Relaxed point defects in Hg2CdTe3 (Cc)

Each is one defect in a periodic cell, named by the atoms that it adds and removes. Nearby atoms may have rearranged, and its site needn't be the most stable one. Unless it was free, the lattice is the bulk crystal's, which may come from another functional.

Cd in place of one Te atom (Cd9Hg16Te23, charge -3, atomic moments summing to 0.6 μB), relaxed in r2SCAN+rVV10:
48
Lattice="6.6615 -6.9181 -7.5317 6.6615 6.9181 -7.5317 9.3134 -6.9181 7.5376" pbc="T T T"
Hg 11.907 -1.151 -11.172
Te 14.682 -1.132 -10.32
Te 10.737 -3.48 -10.127
Te 10.688 1.153 -10.12
Hg 14.7 -5.698 -7.536
Cd 6.899 -1.163 -7.499
Cd 14.671 -1.159 -7.453
Hg 6.763 -5.759 -7.421
Hg 9.172 -2.866 -7.407
Hg 9.156 0.551 -7.423
Hg 6.778 3.449 -7.427
Te 13.222 -3.476 -6.697
Te 13.243 1.163 -6.675
Te 17.395 -5.809 -6.582
Te 9.474 -5.73 -6.63
Te 9.486 3.413 -6.639
Hg 11.165 -1.138 -6.025
Cd 8.56 -1.151 -4.818
Hg 13.37 -3.327 -3.866
Hg 13.252 -8.092 -3.781
Cd 17.44 -5.788 -3.751
Cd 9.307 -5.749 -3.822
Cd 13.402 1.072 -3.844
Cd 5.379 1.236 -3.754
Hg 9.219 3.441 -3.83
Hg 17.476 -10.339 -3.715
Hg 5.387 -3.591 -3.705
Te 11.98 -10.449 -2.881
Te 15.962 -8.059 -2.853
Te 12.013 -5.711 -2.873
Te 8.115 -3.337 -2.909
Te 4.084 -1.152 -2.85
Te 8.083 1.014 -2.895
Te 16.021 -3.506 -2.789
Te 11.912 -1.126 -2.825
Hg 12.011 -10.394 -0.04
Hg 11.974 -5.746 -0.025
Hg 8.052 -3.54 -0.024
Cd 12.134 -1.153 -0.048
Cd 4.035 -1.15 0
Te 14.663 -10.342 0.94
Te 14.651 -5.803 0.927
Te 6.736 -1.165 0.895
Te 10.699 -8.081 0.968
Te 10.731 -3.406 0.96
Te 14.731 -1.159 1.034
Hg 10.679 -8.08 3.856
Te 9.373 -5.727 4.746

One interstitial Cd atom (Cd17Hg32Te48, charge +2), relaxed in r2SCAN+rVV10:
97
Lattice="-15.9749 0 -0.0059 -7.9874 13.8361 -0.0029 5.3355 0 -15.0663" pbc="T T T"
Cd -2.623 5.778 -15.063
Cd -14.631 12.694 -15.046
Te -7.902 5.71 -14.165
Te -8.018 1.125 -14.094
Te 0.027 1.15 -14.096
Te -11.949 3.45 -14.118
Te -3.927 3.477 -14.083
Te 0.032 5.697 -14.09
Te -12.009 8.082 -14.145
Te -3.91 8.093 -14.106
Te -15.932 10.396 -14.081
Te -7.932 10.385 -14.135
Te -11.966 12.729 -14.119
Te -3.962 12.666 -14.119
Cd -9.288 8.007 -13.149
Cd -7.981 1.169 -11.274
Cd 0.001 1.152 -11.281
Hg -12.021 3.431 -11.309
Hg 0.034 5.795 -11.266
Cd -12.005 8.064 -11.262
Cd -3.983 8.063 -11.302
Hg -15.962 10.367 -11.251
Hg -11.984 12.686 -11.312
Hg -3.942 12.714 -11.3
Hg -3.97 3.419 -11.246
Hg -7.895 5.673 -11.247
Hg -7.908 10.461 -11.211
Te -9.346 3.453 -10.377
Te -1.301 3.47 -10.357
Te -13.29 10.38 -10.36
Te -5.259 10.38 -10.367
Te -9.33 12.702 -10.354
Te -5.324 1.145 -10.346
Te 2.661 1.135 -10.349
Te -13.284 5.758 -10.341
Te -5.269 5.765 -10.336
Te -9.289 8.072 -10.268
Te -1.332 8.072 -10.345
Te -17.275 12.692 -10.343
Hg -9.245 3.419 -7.567
Hg -5.276 1.12 -7.522
Hg -13.269 1.169 -7.531
Hg -1.319 3.457 -7.537
Cd -5.329 5.74 -7.517
Cd -13.324 5.784 -7.524
Hg -17.307 8.053 -7.532
Hg -13.351 10.361 -7.547
Hg -5.289 10.461 -7.546
Cd -17.318 12.673 -7.523
Cd -9.3 12.69 -7.538
Hg -9.302 8.054 -7.157
Te -2.635 1.148 -6.57
Te -10.625 1.151 -6.579
Te -6.623 3.437 -6.582
Te -14.629 3.468 -6.602
Te -10.651 5.698 -6.611
Te -2.662 5.756 -6.593
Te -14.648 8.064 -6.573
Te -6.58 8.093 -6.614
Te -18.622 10.366 -6.58
Te -10.672 10.41 -6.611
Te -14.644 12.678 -6.607
Te -6.649 12.709 -6.59
Cd -2.688 1.117 -3.75
Cd -10.685 1.205 -3.765
Hg -14.695 3.435 -3.793
Hg -6.679 3.443 -3.758
Hg -2.629 5.71 -3.78
Hg -10.561 5.803 -3.791
Cd -14.657 8.049 -3.763
Cd -6.564 8.062 -3.794
Hg -10.6 10.387 -3.79
Hg -18.612 10.471 -3.76
Hg -14.645 12.708 -3.796
Hg -6.629 12.664 -3.768
Te -12 3.521 -2.874
Te -11.977 8.079 -2.891
Te -3.904 8.085 -2.867
Te -15.946 10.373 -2.854
Te -8.012 1.148 -2.83
Te -0.009 1.132 -2.843
Te -4 3.444 -2.838
Te -15.958 5.761 -2.814
Te -7.933 5.791 -2.812
Te -7.948 10.345 -2.844
Te -19.964 12.727 -2.794
Te -11.99 12.653 -2.82
Hg -11.751 3.08 -0.16
Hg -16.004 1.141 -0.051
Hg -20.306 8.041 -0.139
Hg -11.804 8.041 -0.124
Hg -15.999 10.492 -0.076
Hg -7.941 1.173 -0.022
Hg -3.943 3.417 -0.038
Cd -15.976 5.72 -0.022
Hg -7.923 10.41 -0.039
Cd -11.917 12.774 -0.03

One interstitial Hg atom (Cd16Hg33Te48, charge +2), relaxed in r2SCAN+rVV10:
97
Lattice="-15.9749 0 -0.0059 -7.9874 13.8361 -0.0029 5.3355 0 -15.0663" pbc="T T T"
Cd -2.648 5.786 -15.065
Cd -14.627 12.689 -15.048
Te -7.891 5.706 -14.158
Te -12.078 8.108 -14.159
Te -8.025 1.122 -14.093
Te 0.033 1.168 -14.093
Te -11.953 3.464 -14.115
Te -3.942 3.485 -14.082
Te 0.007 5.702 -14.094
Te -3.913 8.11 -14.106
Te -15.953 10.406 -14.081
Te -7.96 10.366 -14.122
Te -3.983 12.688 -14.121
Te -11.971 12.754 -14.109
Hg -9.393 7.911 -13.104
Cd -7.985 1.183 -11.276
Cd -0.004 1.165 -11.279
Hg -12.045 3.432 -11.31
Hg 0.031 5.808 -11.27
Cd -3.982 8.089 -11.302
Hg -11.993 12.707 -11.298
Hg -3.935 12.723 -11.305
Hg -3.968 3.427 -11.25
Hg -7.874 5.65 -11.202
Cd -12.019 8.081 -11.25
Hg -15.971 10.37 -11.247
Hg -7.913 10.481 -11.216
Te -9.368 3.455 -10.37
Te -1.303 3.481 -10.356
Te -13.299 10.398 -10.355
Te -5.262 10.399 -10.359
Te 2.654 1.137 -10.34
Te -5.331 1.162 -10.339
Te -13.293 5.767 -10.34
Te -5.248 5.783 -10.326
Te -1.335 8.079 -10.338
Te -17.274 12.704 -10.34
Te -9.34 12.72 -10.344
Te -9.283 8.087 -10.235
Hg -9.249 3.427 -7.561
Hg -5.281 1.133 -7.517
Hg -13.268 1.181 -7.523
Hg -1.322 3.469 -7.54
Cd -13.333 5.789 -7.524
Cd -5.335 5.758 -7.506
Hg -17.312 8.058 -7.523
Hg -13.356 10.378 -7.54
Hg -5.294 10.476 -7.543
Cd -17.32 12.682 -7.523
Cd -9.304 12.708 -7.53
Hg -9.322 8.059 -7.151
Te -10.627 1.159 -6.575
Te -2.641 1.162 -6.567
Te -14.636 3.474 -6.601
Te -6.628 3.451 -6.581
Te -10.663 5.699 -6.603
Te -2.668 5.762 -6.587
Te -14.65 8.076 -6.578
Te -6.596 8.111 -6.612
Te -18.626 10.378 -6.582
Te -10.678 10.427 -6.608
Te -14.65 12.693 -6.6
Te -6.654 12.724 -6.586
Cd -2.687 1.131 -3.75
Cd -10.678 1.209 -3.764
Hg -14.693 3.444 -3.792
Hg -6.678 3.45 -3.761
Hg -2.634 5.722 -3.775
Hg -10.565 5.816 -3.782
Cd -14.663 8.058 -3.768
Cd -6.592 8.077 -3.793
Hg -10.615 10.403 -3.789
Hg -18.619 10.485 -3.765
Hg -14.633 12.714 -3.791
Hg -6.634 12.674 -3.77
Te -12.002 3.529 -2.877
Te -11.984 8.092 -2.895
Te -3.926 8.095 -2.882
Te -15.953 10.384 -2.858
Te -0.011 1.14 -2.846
Te -8.009 1.156 -2.828
Te -4.003 3.452 -2.839
Te -15.965 5.77 -2.815
Te -7.938 5.797 -2.812
Te -7.962 10.363 -2.845
Te -19.968 12.739 -2.794
Te -11.988 12.671 -2.806
Hg -11.769 3.085 -0.16
Hg -20.352 8.048 -0.159
Hg -16.008 1.155 -0.055
Hg -11.815 8.058 -0.12
Hg -16.009 10.517 -0.077
Hg -7.927 1.193 -0.023
Hg -3.941 3.442 -0.043
Cd -15.989 5.741 -0.022
Hg -7.947 10.436 -0.04
Cd -11.96 12.744 -0.005

Hg in place of one Te atom (Cd16Hg33Te47, charge +2), relaxed in r2SCAN+rVV10:
96
Lattice="-15.9749 0 -0.0059 -7.9874 13.8361 -0.0029 5.3355 0 -15.0663" pbc="T T T"
Hg -14.634 8.065 -15.071
Hg 1.368 3.466 -15.046
Cd -14.66 12.702 -15.032
Cd -6.684 12.651 -15.029
Hg -8.04 5.779 -14.152
Te 0.036 1.15 -14.088
Te -8.053 1.161 -14.099
Te -11.942 3.404 -14.072
Te -3.945 3.469 -14.062
Te 0.004 5.763 -14.125
Te -11.96 8.122 -14.094
Te -3.959 8.059 -14.087
Te -15.95 10.378 -14.101
Te -8.052 10.364 -14.076
Te -4.008 12.649 -14.118
Te -11.983 12.718 -14.129
Cd -7.94 1.142 -11.282
Cd -0.016 1.154 -11.272
Hg -0.03 5.786 -11.323
Cd -12.029 8.035 -11.285
Cd -4.014 8.115 -11.271
Hg -15.97 10.37 -11.279
Hg -11.95 12.63 -11.326
Hg -3.933 12.733 -11.312
Hg -3.979 3.348 -11.225
Hg -12.082 3.491 -11.245
Hg -7.878 10.436 -11.246
Hg -8 5.77 -10.758
Te -9.367 3.409 -10.381
Te -5.266 5.748 -10.369
Te -9.346 8.14 -10.39
Te -1.346 8.077 -10.353
Te -13.309 10.359 -10.355
Te -5.314 1.087 -10.325
Te 2.653 1.144 -10.344
Te -1.318 3.47 -10.343
Te -13.359 5.785 -10.312
Te -5.263 10.424 -10.316
Te -17.277 12.697 -10.344
Te -9.313 12.684 -10.34
Hg -13.295 1.145 -7.531
Hg -5.306 1.138 -7.491
Hg -9.31 3.445 -7.533
Hg -1.335 3.455 -7.521
Cd -13.334 5.779 -7.488
Cd -5.307 5.769 -7.528
Hg -17.292 8.067 -7.542
Hg -9.306 8.065 -7.541
Hg -13.325 10.38 -7.537
Hg -5.312 10.387 -7.48
Cd -17.316 12.694 -7.528
Cd -9.336 12.677 -7.522
Te -2.654 1.148 -6.563
Te -10.648 1.156 -6.57
Te -14.641 3.457 -6.604
Te -6.648 3.466 -6.611
Te -10.652 5.759 -6.623
Te -2.652 5.767 -6.587
Te -14.645 8.077 -6.563
Te -6.653 8.062 -6.592
Te -18.622 10.378 -6.592
Te -10.658 10.365 -6.609
Te -14.652 12.68 -6.593
Te -6.668 12.689 -6.598
Cd -10.685 1.186 -3.755
Hg -14.722 3.393 -3.802
Hg -6.617 3.421 -3.797
Hg -10.516 5.761 -3.818
Hg -2.69 5.776 -3.777
Cd -14.691 8.097 -3.751
Cd -6.65 8.081 -3.775
Hg -18.675 10.398 -3.779
Hg -10.649 10.384 -3.804
Hg -6.611 12.635 -3.789
Hg -14.622 12.731 -3.781
Cd -2.719 1.129 -3.746
Te -0.029 1.099 -2.864
Te -12.03 3.529 -2.879
Te -11.998 8.022 -2.898
Te -15.991 10.412 -2.868
Te -8.012 1.172 -2.826
Te -3.981 3.46 -2.799
Te -15.964 5.757 -2.843
Te -7.924 5.754 -2.815
Te -3.994 8.082 -2.814
Te -8.001 10.363 -2.827
Te -19.965 12.711 -2.787
Te -11.992 12.658 -2.782
Hg -11.723 3.044 -0.191
Hg -11.756 8.477 -0.2
Hg -16.037 1.081 -0.093
Cd -16.355 5.762 -0.109
Hg -16.023 10.446 -0.095
Hg -7.922 1.145 -0.02
Cd -7.991 5.76 -0.018
Hg -7.936 10.398 -0.021
